Computed properties of LiInPb2O6 (P-31m)

This crystal was built from LiGaPb2O6 (P-31m; itself a randomly generated crystal) by replacing Ga by In.

How was it computed?
We optimised the atoms and lattice with plane-wave r2SCAN in VASP, keeping the symmetry. We then ran the hybrid HSEsol (VASP) on the result. For comparison we relaxed it with PBEsol (VASP) and the machine-learned potential MACE-MPA-0.

Computing times, on virtual CPUs of a shared Intel Xeon server
Method | k-points | One run
r2SCAN (VASP) | 7×7×7 | 5.1 min on 1 CPU
PBEsol (VASP) | 7×7×7 | 2.7 min on 1 CPU
LAK (VASP) | 7×7×7 | 5.2 min on 1 CPU
HSEsol (VASP) | 4×4×4 | 5.2 min on 16 CPUs
MACE-MPA-0 | n/a | under 1 s on 1 CPU
One run is the wall time to compute the 10-atom cell from scratch, at fixed geometry with those k-points, plus any analysis of its bands, orbitals and charges, which differs between methods.

Spin-orbit coupling is left out of the properties listed below, though the crystal holds Pb. The density of states is a broadened average over interpolated bands, and can be 20% or more from the value at the Fermi level itself.

Where are the atoms?
data_LiInPb2O6
_symmetry_space_group_name_H-M 'P-31m'
_symmetry_Int_Tables_number 162
_cell_length_a 5.462
_cell_length_b 5.462
_cell_length_c 5.052
_cell_angle_alpha 90
_cell_angle_beta 90
_cell_angle_gamma 120
loop_
_atom_site_label
_atom_site_fract_x
_atom_site_fract_y
_atom_site_fract_z
Li1 0 0 0.5
O1 0 0.6838 0.2725
In1 0 0 0
Pb1 0.3333 0.6667 0.5

What is known of its stability?
At 0 K, MACE-MPA-0 finds no imaginary vibration in a supercell of 80 atoms.

What does the calculation predict?
Property | Method and value
Band gap (eV) | r2SCAN gives 0.08, HSEsol gives 0.77, PBEsol gives 0.00
Formation energy (eV/atom) | r2SCAN gives −1.298, PBEsol gives −1.188, MACE-MPA-0 gives −1.257
Volume per atom (Å³) | r2SCAN gives 13.05, PBEsol gives 13.07, MACE-MPA-0 gives 13.52
Bulk modulus (GPa) | MACE-MPA-0 gives 117
Density of states at E_F (states/eV per atom) | PBEsol gives 0.62